Relaxed structures from a DFT study of these cases:
- tricarbonyl(cycloheptatriene)molybdenum adsorbed on a full inhibitor layer of 3-hexyne (bound by hexyne → C6H9* + ½ H2; 3.4 per nm²) on bare W(110)
- the reaction Mo(cht)(CO)3 → Mo(cht)(CO)2* + CO* (Mo(cht)(CO)3 = tricarbonyl(cycloheptatriene)molybdenum) at a full inhibitor layer of 3-hexyne (bound by hexyne → C6H9* + ½ H2; 3.4 per nm²) on bare W(110)
- the reaction Mo(cht)(CO)3 → C10H7MoO3* + H* (by C-H scission; Mo(cht)(CO)3 = tricarbonyl(cycloheptatriene)molybdenum) at a full inhibitor layer of 3-hexyne (bound by hexyne → C6H9* + ½ H2; 3.4 per nm²) on bare W(110)
- tricarbonyl(cycloheptatriene)molybdenum adsorbed on a full inhibitor layer of 3-hexyne (bound by hexyne → C6H9* + ½ H2; 3.4 per nm²), less one molecule per cell, on bare W(110)
- the reaction Mo(cht)(CO)3 → Mo(cht)(CO)2* + CO* (Mo(cht)(CO)3 = tricarbonyl(cycloheptatriene)molybdenum) at a full inhibitor layer of 3-hexyne (bound by hexyne → C6H9* + ½ H2; 3.4 per nm²), less one molecule per cell, on bare W(110)
- the reaction Mo(cht)(CO)3 → Mo(cht)(CO)3* (between the inhibitors; Mo(cht)(CO)3 = tricarbonyl(cycloheptatriene)molybdenum) at a full inhibitor layer of 3-hexyne (bound by hexyne → C6H9* + ½ H2; 3.4 per nm²), less one molecule per cell, on bare W(110)
- the reaction Mo(cht)(CO)3 → C10H7MoO3* + H* (by C-H scission; Mo(cht)(CO)3 = tricarbonyl(cycloheptatriene)molybdenum) at a full inhibitor layer of 3-hexyne (bound by hexyne → C6H9* + ½ H2; 3.4 per nm²), less one molecule per cell, on bare W(110)

They can include metastable forms and reference structures, such as a clean host or a free molecule. Learned potentials proposed many of the starting structures, and made any amorphous part.

A slab (C40H53MoO3W84), relaxed in r2SCAN+rVV10 with the first 42 atoms held:
181
Lattice="12.9382 0 0 -5.9863 11.47 0 0 0 30" pbc="T T F"
W 3.862 0.273 6
W 11.586 0.819 6
W 6.373 1.365 6
W 1.159 1.912 6
W 8.883 2.458 6
W 3.669 3.004 6
W -1.545 3.55 6
W 6.179 4.096 6
W 0.965 4.643 6
W 8.69 5.189 6
W 3.476 5.735 6
W -1.738 6.281 6
W 5.986 6.827 6
W 0.772 7.374 6
W 8.497 7.92 6
W 3.283 8.466 6
W -1.931 9.012 6
W 5.793 9.558 6
W 0.579 10.104 6
W -4.635 10.651 6
W 3.09 11.197 6
W 0 0 8.235
W 7.724 0.546 8.235
W 2.51 1.092 8.235
W 10.235 1.639 8.235
W 5.021 2.185 8.235
W -0.193 2.731 8.235
W 7.531 3.277 8.235
W 2.317 3.823 8.235
W 10.042 4.37 8.235
W 4.828 4.916 8.235
W -0.386 5.462 8.235
W 7.338 6.008 8.235
W 2.124 6.554 8.235
W -3.09 7.101 8.235
W 4.635 7.647 8.235
W -0.579 8.193 8.235
W 7.145 8.739 8.235
W 1.931 9.285 8.235
W -3.283 9.832 8.235
W 4.441 10.378 8.235
W -0.772 10.924 8.235
W 8.518 7.915 10.442
W -4.638 10.645 10.434
W 3.851 0.292 10.476
W 11.562 0.801 10.496
W 6.364 1.361 10.47
W 1.156 1.917 10.484
W 8.883 2.434 10.461
W 3.672 3.026 10.453
W -1.54 3.554 10.475
W 6.173 4.084 10.482
W 0.973 4.654 10.492
W 8.689 5.171 10.462
W 3.473 5.739 10.464
W -1.734 6.292 10.453
W 5.99 6.822 10.481
W 0.776 7.374 10.474
W 3.302 8.472 10.514
W -1.924 9.026 10.485
W 5.81 9.561 10.462
W 0.577 10.1 10.48
W 3.071 11.185 10.485
W 2.52 1.098 12.616
W 10.039 4.367 12.597
W 7.36 6.002 12.644
W -3.098 7.062 12.627
W 7.125 8.734 12.618
W -3.308 9.84 12.633
W 0.059 0.038 12.7
W 7.735 0.527 12.666
W 10.204 1.679 12.663
W 4.983 2.183 12.73
W -0.202 2.736 12.681
W 7.545 3.278 12.656
W 2.333 3.825 12.677
W 4.842 4.943 12.667
W -0.418 5.445 12.674
W 2.161 6.578 12.742
W 4.656 7.656 12.686
W -0.584 8.179 12.667
W -0.766 10.971 12.746
W 1.88 9.275 12.764
W 4.462 10.384 12.767
C -1.626 9.55 14.097
C 6.229 10.151 14.146
C 5.843 3.535 14.161
C 0.602 3.992 14.224
C 6.636 4.714 14.23
C 1.227 5.268 14.164
C -2.38 8.353 14.171
C 2.837 10.583 14.224
C 9.395 0.419 14.251
C 5.552 8.903 14.252
C -0.912 10.476 14.939
C 6.824 11.209 14.931
C 5.151 2.541 14.951
C 1.783 6.319 14.983
H 2.944 8.675 15.117
C 2.321 9.56 15.081
H 3.396 3.722 15.247
H 1.059 7.088 15.238
H 0.037 10.055 15.212
H 10.509 1.901 15.339
H -0.182 2.331 15.33
H -3.248 6.751 15.304
H -4.168 10.365 15.288
H 12.089 0.402 15.397
H 5.796 1.802 15.415
H 7.526 6.272 15.405
C 9.746 1.134 15.549
H 8.081 2.504 15.505
C 0.252 3.318 15.544
C 7.253 5.216 15.536
C -2.774 7.724 15.499
H 8.212 4.697 15.645
H 4.689 7.443 15.561
C 5.421 8.251 15.62
H 3.543 0.296 15.706
C 3.947 2.936 15.767
H 3.681 5.631 15.77
H 6.378 7.753 15.808
C -4.919 10.967 15.804
H 3.258 2.107 15.916
H -1.593 4.404 15.855
H -0.823 6.939 15.921
H -3.555 8.347 15.957
H 1.531 0.447 16.081
H 1.184 3.11 16.082
C 2.736 6.045 16.118
C -1.612 11.173 16.067
H 10.212 0.431 16.246
C 8.565 1.828 16.214
C -0.7 4.115 16.422
C -1.595 7.516 16.434
C 1.694 9.812 16.436
H 4.309 9.867 16.538
H 1.131 10.74 16.5
H 5.043 0.365 16.62
H 7.817 1.114 16.555
H 5.466 5.518 16.748
H 2.945 6.969 16.663
H -1.154 8.468 16.736
H 1.034 8.992 16.734
H -5.172 10.459 16.745
H 4.209 3.313 16.764
H -0.222 5.025 16.785
C 6.443 5.04 16.812
H 2.317 5.333 16.842
C 5.105 9.173 16.788
H -2.02 10.454 16.794
H 6.289 3.982 17.025
H 8.904 2.408 17.076
H 5.969 9.767 17.076
H 2.479 9.872 17.199
H -1.012 3.52 17.284
H -1.889 6.963 17.329
H 6.981 5.479 17.657
H 4.783 8.589 17.656
H 7.515 8.361 18.042
H -3.166 8.98 18.041
O 11.699 0.667 18.517
O 2.634 1.589 18.51
C 7.936 8.612 19.01
C -3.649 8.978 19.01
C 12.542 0.112 19.082
C 2.118 0.723 19.073
H 5.96 8.625 19.813
H -1.941 9.971 19.805
Mo -4.847 10.752 19.995
C 7.005 8.673 20.1
C -2.868 9.49 20.097
C 7.296 8.932 21.425
C -3.244 9.567 21.423
C 0.837 0.482 21.541
H 8.924 7.631 21.995
C -4.294 8.691 22.061
H 6.452 9.085 22.087
H -2.59 10.124 22.083
O 0.671 1.128 22.48
H -4.359 8.937 23.121

A slab (C40H53MoO3W84), relaxed in r2SCAN+rVV10 with the first 42 atoms held:
181
Lattice="12.9382 0 0 -5.9863 11.47 0 0 0 30" pbc="T T F"
W 3.862 0.273 6
W 11.586 0.819 6
W 6.373 1.365 6
W 1.159 1.912 6
W 8.883 2.458 6
W 3.669 3.004 6
W -1.545 3.55 6
W 6.179 4.096 6
W 0.965 4.643 6
W 8.69 5.189 6
W 3.476 5.735 6
W -1.738 6.281 6
W 5.986 6.827 6
W 0.772 7.374 6
W 8.497 7.92 6
W 3.283 8.466 6
W -1.931 9.012 6
W 5.793 9.558 6
W 0.579 10.104 6
W -4.635 10.651 6
W 3.09 11.197 6
W 0 0 8.235
W 7.724 0.546 8.235
W 2.51 1.092 8.235
W 10.235 1.639 8.235
W 5.021 2.185 8.235
W -0.193 2.731 8.235
W 7.531 3.277 8.235
W 2.317 3.823 8.235
W 10.042 4.37 8.235
W 4.828 4.916 8.235
W -0.386 5.462 8.235
W 7.338 6.008 8.235
W 2.124 6.554 8.235
W -3.09 7.101 8.235
W 4.635 7.647 8.235
W -0.579 8.193 8.235
W 7.145 8.739 8.235
W 1.931 9.285 8.235
W -3.283 9.832 8.235
W 4.441 10.378 8.235
W -0.772 10.924 8.235
W 8.518 7.916 10.448
W -4.635 10.643 10.436
W 3.85 0.292 10.475
W 11.564 0.801 10.497
W 6.364 1.362 10.47
W 1.154 1.915 10.485
W 8.883 2.437 10.463
W 3.671 3.026 10.45
W -1.541 3.554 10.476
W 6.173 4.085 10.482
W 0.972 4.652 10.491
W 8.689 5.174 10.466
W 3.473 5.738 10.461
W -1.736 6.294 10.456
W 5.992 6.824 10.482
W 0.775 7.371 10.469
W 3.304 8.472 10.511
W -1.925 9.026 10.487
W 5.813 9.561 10.462
W 0.577 10.098 10.479
W 3.072 11.188 10.482
W 2.519 1.096 12.614
W 10.036 4.371 12.603
W 7.359 6.004 12.648
W -3.098 7.071 12.64
W 7.128 8.736 12.631
W -3.301 9.841 12.646
W 0.053 0.035 12.7
W 7.734 0.536 12.664
W 10.196 1.681 12.662
W 4.984 2.184 12.723
W -0.207 2.736 12.683
W 7.544 3.282 12.662
W 2.33 3.824 12.671
W 4.839 4.94 12.662
W -0.42 5.447 12.675
W 2.16 6.581 12.733
W 4.659 7.655 12.681
W -0.584 8.179 12.665
W 1.872 9.278 12.738
W -0.763 10.976 12.744
W 4.46 10.386 12.758
C -1.588 9.55 14.104
C 5.829 3.538 14.159
C 0.604 3.997 14.216
C 6.617 4.72 14.235
C 1.236 5.268 14.156
C -2.366 8.366 14.189
C 6.24 10.145 14.159
C 2.856 10.561 14.215
C 9.387 0.412 14.255
C 5.526 8.914 14.254
C 5.158 2.522 14.94
C -0.851 10.469 14.941
C 6.79 11.241 14.927
C 1.805 6.311 14.978
H 2.803 8.606 15.002
C 2.32 9.572 15.078
H 0.115 10.054 15.177
H -0.182 2.324 15.296
H 3.363 3.639 15.268
H 1.08 7.07 15.263
H 12.024 0.407 15.38
H 5.824 1.795 15.391
H 10.543 1.793 15.438
H -3.325 6.86 15.388
H -4.224 10.39 15.376
H 8.212 2.609 15.521
C 0.264 3.303 15.526
H 7.299 6.331 15.476
H 5.04 7.225 15.457
C -2.746 7.78 15.541
C 9.724 1.074 15.587
H 8.207 4.855 15.629
C 7.185 5.244 15.556
C 5.249 8.29 15.607
H 3.708 5.584 15.701
H 1.587 0.625 15.812
C 3.944 2.861 15.765
C -4.917 11.132 15.781
H 3.538 0.116 15.86
H 3.287 2.002 15.888
H -1.577 4.378 15.904
H -0.87 6.802 15.894
H 1.2 3.076 16.045
H -3.427 8.483 16.037
H 4.331 8.722 16.012
C 2.782 6.011 16.085
C -1.509 11.115 16.124
C 8.561 1.835 16.209
H 7.338 8.263 16.232
H 10.098 0.315 16.283
H 7.717 1.181 16.426
C -0.669 4.08 16.44
C -1.544 7.479 16.419
C 1.805 9.821 16.475
H 5.113 0.399 16.591
H 3.031 6.922 16.632
C 6.347 8.459 16.648
H 1.248 10.749 16.587
H -0.989 8.389 16.654
H 4.194 3.22 16.772
C 6.432 4.895 16.832
H -0.184 4.983 16.813
H 2.369 5.297 16.811
H 5.414 5.285 16.83
H 1.171 8.999 16.819
H -5.144 10.865 16.822
H -1.721 10.361 16.894
H 6.379 3.814 16.966
H 6.342 9.471 17.047
H 8.874 2.312 17.142
H 2.658 9.878 17.167
H -0.956 3.469 17.299
H -1.848 7.002 17.355
H 6.171 7.764 17.474
H 6.956 5.317 17.693
H -3.393 9.764 18.021
O 1.93 2.073 18.321
O 5.129 11.202 18.713
H 7.707 8.566 18.874
C 1.528 1.238 19.006
C -3.495 9.738 19.1
C 6.154 11.19 19.248
H -1.605 10.691 19.258
C -4.581 9.048 19.596
C -2.309 10.183 19.917
Mo -5.07 11.264 20.218
H -1.781 9.322 20.346
C 7.882 9.023 20.949
C -2.745 11.144 20.994
H 3.819 0.584 21.111
H 7.019 8.396 21.137
C -0.012 1.147 21.303
O -0.595 1.933 21.917
C -4.631 9.82 22.022
C -3.621 10.839 22.017
H 2.335 0.043 22.866
H 7.733 9.728 22.936

A slab (C30H45W84), relaxed in r2SCAN+rVV10 with the first 42 atoms held:
159
Lattice="12.9382 0 0 -5.9863 11.47 0 0 0 25" pbc="T T F"
W 3.862 0.273 6
W 11.586 0.819 6
W 6.373 1.365 6
W 1.159 1.912 6
W 8.883 2.458 6
W 3.669 3.004 6
W -1.545 3.55 6
W 6.179 4.096 6
W 0.965 4.643 6
W 8.69 5.189 6
W 3.476 5.735 6
W -1.738 6.281 6
W 5.986 6.827 6
W 0.772 7.374 6
W 8.497 7.92 6
W 3.283 8.466 6
W -1.931 9.012 6
W 5.793 9.558 6
W 0.579 10.104 6
W -4.635 10.651 6
W 3.09 11.197 6
W 0 0 8.235
W 7.724 0.546 8.235
W 2.51 1.092 8.235
W 10.235 1.639 8.235
W 5.021 2.185 8.235
W -0.193 2.731 8.235
W 7.531 3.277 8.235
W 2.317 3.823 8.235
W 10.042 4.37 8.235
W 4.828 4.916 8.235
W -0.386 5.462 8.235
W 7.338 6.008 8.235
W 2.124 6.554 8.235
W -3.09 7.101 8.235
W 4.635 7.647 8.235
W -0.579 8.193 8.235
W 7.145 8.739 8.235
W 1.931 9.285 8.235
W -3.283 9.832 8.235
W 4.441 10.378 8.235
W -0.772 10.924 8.235
W -1.734 6.296 10.446
W 8.517 7.918 10.441
W -4.639 10.648 10.44
W 3.85 0.294 10.478
W 11.562 0.8 10.496
W 6.362 1.362 10.472
W 1.153 1.919 10.49
W 8.882 2.433 10.457
W 3.668 3.024 10.461
W -1.542 3.554 10.471
W 6.17 4.083 10.484
W 0.974 4.653 10.491
W 8.688 5.171 10.459
W 3.475 5.735 10.466
W 5.99 6.823 10.482
W 0.78 7.375 10.469
W 3.305 8.47 10.515
W -1.925 9.028 10.483
W 5.81 9.563 10.464
W 0.577 10.101 10.476
W 3.07 11.183 10.485
W 2.52 1.1 12.628
W 10.039 4.367 12.589
W 7.358 6.006 12.638
W -3.1 7.06 12.621
W 7.124 8.736 12.616
W -3.306 9.838 12.637
W 0.071 0.04 12.712
W 7.735 0.525 12.665
W 10.203 1.678 12.66
W 4.983 2.182 12.741
W -0.214 2.743 12.68
W 7.55 3.277 12.651
W 2.322 3.823 12.695
W 4.839 4.94 12.674
W -0.417 5.452 12.655
W 2.161 6.576 12.739
W 4.659 7.656 12.693
W -0.579 8.179 12.657
W -0.766 10.97 12.744
W 1.882 9.272 12.757
W 4.469 10.387 12.773
C -1.619 9.537 14.089
C 6.202 10.171 14.149
C 5.873 3.527 14.161
C 0.516 4.044 14.229
C 6.647 4.717 14.22
C 1.258 5.256 14.163
C -2.364 8.336 14.163
C 2.821 10.582 14.21
C 9.399 0.41 14.255
C 5.575 8.895 14.265
C -0.908 10.466 14.929
C 5.21 2.533 14.969
C 1.78 6.335 14.97
C 6.881 11.158 14.958
H 2.963 8.68 15.106
C 2.318 9.549 15.068
H 1.032 7.073 15.249
H 0.044 10.053 15.2
H -4.156 10.191 15.236
H -0.871 2.81 15.275
H 3.392 3.615 15.313
H -3.305 6.756 15.265
H 12.215 0.41 15.443
H 5.87 1.788 15.4
H 10.536 1.784 15.448
H 7.53 6.294 15.369
H 8.157 2.528 15.538
C -0.101 3.548 15.532
C 7.279 5.236 15.513
C -2.753 7.683 15.481
C 9.731 1.056 15.593
H 8.248 4.732 15.607
H 4.93 7.344 15.595
C 5.538 8.249 15.645
H 3.521 0.245 15.69
H 3.68 5.614 15.708
C 4.053 2.927 15.844
H -0.896 6.657 15.847
H 6.559 7.9 15.833
C -4.909 10.72 15.826
H -0.65 4.391 15.972
H -3.461 8.336 16.004
H 1.363 2.085 16.071
H 3.458 2.066 16.127
C 2.787 6.122 16.069
C -1.619 11.144 16.06
C 8.557 1.786 16.232
H 1.565 0.101 16.298
H 10.126 0.293 16.272
C -1.566 7.345 16.367
C 1.68 9.786 16.422
H 7.748 1.104 16.491
C 0.839 2.916 16.54
H 3.083 7.08 16.501
H 1.12 10.714 16.495
H 5.024 0.355 16.604
H -0.999 8.243 16.619
H 4.205 9.677 16.57
H -5.22 10.043 16.634
H 1.016 8.965 16.705
H 4.367 3.42 16.773
C 6.501 5.063 16.808
H 5.503 5.497 16.751
C 5.1 9.118 16.816
H -2.002 10.412 16.786
H 1.584 3.619 16.909
H 2.373 5.526 16.893
H 8.875 2.3 17.143
H 6.398 4.005 17.054
H 5.867 9.838 17.097
H 2.455 9.83 17.196
H -1.893 6.871 17.295
H 0.275 2.529 17.392
H 7.035 5.551 17.627
H 4.887 8.495 17.688

A slab (C40H53MoO3W84), relaxed in r2SCAN+rVV10 with the first 42 atoms held:
181
Lattice="12.9382 0 0 -5.9863 11.47 0 0 0 30" pbc="T T F"
W 3.862 0.273 6
W 11.586 0.819 6
W 6.373 1.365 6
W 1.159 1.912 6
W 8.883 2.458 6
W 3.669 3.004 6
W -1.545 3.55 6
W 6.179 4.096 6
W 0.965 4.643 6
W 8.69 5.189 6
W 3.476 5.735 6
W -1.738 6.281 6
W 5.986 6.827 6
W 0.772 7.374 6
W 8.497 7.92 6
W 3.283 8.466 6
W -1.931 9.012 6
W 5.793 9.558 6
W 0.579 10.104 6
W -4.635 10.651 6
W 3.09 11.197 6
W 0 0 8.235
W 7.724 0.546 8.235
W 2.51 1.092 8.235
W 10.235 1.639 8.235
W 5.021 2.185 8.235
W -0.193 2.731 8.235
W 7.531 3.277 8.235
W 2.317 3.823 8.235
W 10.042 4.37 8.235
W 4.828 4.916 8.235
W -0.386 5.462 8.235
W 7.338 6.008 8.235
W 2.124 6.554 8.235
W -3.09 7.101 8.235
W 4.635 7.647 8.235
W -0.579 8.193 8.235
W 7.145 8.739 8.235
W 1.931 9.285 8.235
W -3.283 9.832 8.235
W 4.441 10.378 8.235
W -0.772 10.924 8.235
W 3.682 3.025 10.438
W 0.568 10.102 10.45
W -4.637 10.643 10.424
W 3.856 0.292 10.47
W 11.557 0.797 10.483
W 6.373 1.375 10.457
W 1.167 1.913 10.468
W 8.899 2.467 10.481
W -1.536 3.542 10.497
W 6.185 4.096 10.481
W 0.966 4.65 10.486
W 8.692 5.182 10.485
W 3.472 5.741 10.454
W -1.753 6.26 10.503
W 5.987 6.83 10.484
W 0.763 7.366 10.474
W 8.519 7.918 10.453
W 3.297 8.464 10.504
W -1.923 9.014 10.486
W 5.802 9.558 10.46
W 3.06 11.191 10.468
W 2.531 1.099 12.598
W 2.343 3.819 12.642
W 4.835 4.957 12.639
W 7.374 6.045 12.638
W 7.102 8.756 12.632
W -3.322 9.839 12.622
W 0.068 0.03 12.668
W 7.733 0.532 12.658
W 10.189 1.644 12.664
W 4.99 2.194 12.72
W -0.173 2.702 12.654
W 7.561 3.296 12.668
W -0.387 5.441 12.687
W -3.079 7.091 12.672
W 4.644 7.672 12.698
W -0.604 8.188 12.697
W 1.874 9.244 12.694
W 4.436 10.386 12.742
W -0.786 10.987 12.686
W 2.149 6.564 12.75
W 10.066 4.378 12.966
H 11.098 2.844 13.78
C 5.93 3.533 14.136
C -1.577 9.601 14.116
C 6.13 10.239 14.131
C 0.693 3.875 14.227
C 6.548 4.804 14.176
C 1.292 5.165 14.168
C 2.651 10.578 14.154
C 9.409 0.312 14.277
C -2.434 8.466 14.251
C 5.522 8.956 14.292
C 5.225 2.577 14.939
C 2.239 9.399 14.902
C -1.128 10.749 14.865
C 6.741 11.288 14.908
C 1.736 6.29 14.958
H 3.18 0.597 15.146
H 6.989 6.646 15.114
H 3.085 8.747 15.053
H 12.05 0.602 15.219
C 10.194 4.477 15.181
H 0.989 2.077 15.283
H 8.695 3.02 15.31
H 3.68 3.965 15.334
H 0.898 6.908 15.268
H -0.139 10.67 15.278
H 5.85 1.801 15.372
C 6.973 5.587 15.401
C 0.527 3.04 15.505
H -1.576 6.249 15.469
H -4.36 10.395 15.485
H 8.011 5.351 15.6
H 3.705 5.773 15.566
C -2.993 8.122 15.638
C 3.908 0.031 15.741
C 9.741 0.707 15.703
H 10.229 1.682 15.724
H -0.536 2.805 15.661
H -0.739 4.801 15.71
H -3.338 7.084 15.657
H 5.055 7.404 15.678
C 5.504 8.391 15.713
C 4.095 3.07 15.793
H -3.909 8.703 15.761
H 0.363 8.701 15.759
H 3.283 2.356 15.869
C 9.29 3.725 15.894
C -1.696 5.261 15.932
C -5.163 10.965 15.938
C 2.829 6.262 15.98
H 6.559 8.227 15.965
C 1.264 9.231 16.054
H 4.488 11.464 16.074
H 7.632 1.026 16.155
H 3.119 7.273 16.252
H 1.26 0.398 16.369
H 4.44 0.726 16.383
H -2.655 10.852 16.397
H 0.947 10.154 16.53
C 8.547 0.681 16.648
H 5.129 5.635 16.593
H 2.158 3.856 16.668
C 6.185 5.415 16.692
H 3.859 9.424 16.743
H 4.405 3.32 16.814
C 1.123 3.576 16.794
H -1.193 7.742 16.795
C -2.061 8.394 16.812
H 1.74 8.637 16.84
H -1.681 9.407 16.81
H 7.37 10.382 16.774
H 2.549 5.759 16.911
C 4.906 9.169 16.88
H 2.395 11.147 17.019
H 6.274 4.395 17.058
H 5.446 10.09 17.082
H 0.591 4.442 17.179
C 8.788 3.805 17.25
H 7.941 3.157 17.428
C -1.739 5.482 17.447
H 8.733 1.308 17.514
H 6.596 6.082 17.453
H 1.083 2.793 17.551
H -0.854 6.02 17.775
H -2.587 8.232 17.752
H 4.983 8.552 17.78
C 8.952 4.813 18.207
C -2.85 5.666 18.274
Mo 10.781 3.476 18.558
C 10.84 1.494 18.779
O 10.934 0.353 18.925
H 8.219 4.883 19.002
H -2.757 6.296 19.152
C -0.382 3.569 19.394
O 0.604 3.7 19.985
C 10.254 3.582 20.4
O 9.938 3.666 21.51

A slab (C40H53MoO3W84), relaxed in r2SCAN+rVV10 with the first 42 atoms held:
181
Lattice="12.9382 0 0 -5.9863 11.47 0 0 0 30" pbc="T T F"
W 3.862 0.273 6
W 11.586 0.819 6
W 6.373 1.365 6
W 1.159 1.912 6
W 8.883 2.458 6
W 3.669 3.004 6
W -1.545 3.55 6
W 6.179 4.096 6
W 0.965 4.643 6
W 8.69 5.189 6
W 3.476 5.735 6
W -1.738 6.281 6
W 5.986 6.827 6
W 0.772 7.374 6
W 8.497 7.92 6
W 3.283 8.466 6
W -1.931 9.012 6
W 5.793 9.558 6
W 0.579 10.104 6
W -4.635 10.651 6
W 3.09 11.197 6
W 0 0 8.235
W 7.724 0.546 8.235
W 2.51 1.092 8.235
W 10.235 1.639 8.235
W 5.021 2.185 8.235
W -0.193 2.731 8.235
W 7.531 3.277 8.235
W 2.317 3.823 8.235
W 10.042 4.37 8.235
W 4.828 4.916 8.235
W -0.386 5.462 8.235
W 7.338 6.008 8.235
W 2.124 6.554 8.235
W -3.09 7.101 8.235
W 4.635 7.647 8.235
W -0.579 8.193 8.235
W 7.145 8.739 8.235
W 1.931 9.285 8.235
W -3.283 9.832 8.235
W 4.441 10.378 8.235
W -0.772 10.924 8.235
W 3.682 3.016 10.448
W 8.512 7.923 10.447
W 0.569 10.103 10.446
W -4.645 10.653 10.422
W 3.858 0.292 10.471
W 11.559 0.796 10.493
W 6.369 1.375 10.462
W 1.164 1.915 10.483
W 8.904 2.467 10.467
W -1.539 3.543 10.501
W 6.182 4.099 10.483
W 0.966 4.65 10.488
W 8.687 5.179 10.484
W 3.478 5.729 10.467
W -1.754 6.264 10.491
W 5.989 6.829 10.486
W 0.764 7.368 10.468
W 3.3 8.465 10.501
W -1.922 9.017 10.474
W 5.803 9.561 10.466
W 3.061 11.19 10.465
W 7.733 0.529 12.647
W 2.539 1.101 12.618
W 7.572 3.302 12.65
W 7.357 6.044 12.649
W -3.098 7.101 12.633
W 7.092 8.76 12.634
W -3.332 9.853 12.592
W 0.068 0.019 12.697
W 10.184 1.661 12.665
W 4.988 2.204 12.709
W -0.17 2.7 12.671
W 2.367 3.812 12.657
W 4.845 4.944 12.669
W -0.365 5.46 12.663
W 2.181 6.563 12.732
W 4.649 7.662 12.691
W -0.612 8.202 12.688
W 1.873 9.241 12.691
W 4.424 10.397 12.747
W -0.783 10.978 12.687
W 10.103 4.426 12.935
H 11.04 2.845 13.801
C 1.32 5.189 14.127
C -1.591 9.572 14.118
C 2.646 10.584 14.147
C 6.099 3.4 14.217
C 0.65 3.934 14.189
C 6.553 4.747 14.204
C -2.544 8.506 14.215
C 6.089 10.235 14.159
C 9.377 0.34 14.277
C 5.502 8.942 14.279
C -1.28 10.781 14.847
H 3.537 1.098 14.936
C 1.847 6.258 14.945
C 2.23 9.407 14.9
H 7.208 6.597 15.009
C 6.632 11.294 14.965
H 11.896 0.608 15.143
H 5.948 1.483 15.065
C 5.492 2.466 15.076
C -2.401 4.881 15.07
H 3.07 8.749 15.057
H -3.377 11.067 15.086
H 1.084 6.969 15.247
H -0.436 5.568 15.345
H -1.533 6.843 15.315
C 3.541 0.088 15.37
H -0.248 2.355 15.358
H 9.265 3.256 15.367
C 7.121 5.55 15.358
H -4.303 8.61 15.376
H 2.274 2.253 15.483
C 0.386 3.233 15.512
H 8.148 5.234 15.498
C -3.297 8.205 15.526
H -0.396 10.781 15.47
H 3.69 5.425 15.639
H -3.463 7.129 15.618
H 5.026 7.31 15.553
C 9.602 0.75 15.726
C -1.423 5.834 15.715
C 5.463 8.301 15.663
H 10.314 1.575 15.806
H 0.269 8.91 15.753
C 9.794 4.054 15.883
H 6.514 8.124 15.915
H 7.895 2.065 16.02
C 2.872 6.042 16.017
C 1.256 9.258 16.059
C 1.674 2.826 16.184
H -0.167 3.906 16.182
H -4.929 10.115 16.162
C -5.469 11.058 16.191
H 4.06 11.372 16.249
H 7.543 0.379 16.272
H 1.238 0.382 16.355
C 8.305 1.139 16.423
C 4.856 2.823 16.384
H 4.424 3.817 16.389
H 3.284 6.993 16.351
H 3.533 0.215 16.457
H 2.247 3.696 16.481
H 4.093 2.119 16.697
C 6.46 5.551 16.734
H 5.393 5.75 16.719
H 1.654 8.507 16.747
H 1.117 10.159 16.657
C -2.721 8.753 16.825
H 3.781 9.168 16.792
H 2.451 5.561 16.909
H -1.667 8.504 16.945
C 4.851 8.999 16.875
H -2.817 9.83 16.889
H 1.488 2.229 17.077
H 5.321 9.957 17.074
H 6.834 11.043 17.081
H 5.628 2.795 17.164
H 6.618 4.596 17.228
C -1.251 5.976 17.222
C 9.373 4.14 17.266
H 6.939 6.317 17.35
H -0.359 6.561 17.445
H 8.468 1.253 17.496
H 8.591 3.437 17.521
H -3.263 8.326 17.67
H 5.019 8.369 17.753
C 9.593 5.132 18.228
C -2.232 6.022 18.21
Mo -1.43 3.861 18.282
C 11.334 1.891 18.495
O 11.201 0.752 18.642
C 0.484 3.925 18.772
H 8.953 5.141 19.102
H -2.057 6.613 19.101
O 1.563 4.065 19.165
C -1.629 3.93 20.191
O -1.736 3.976 21.343
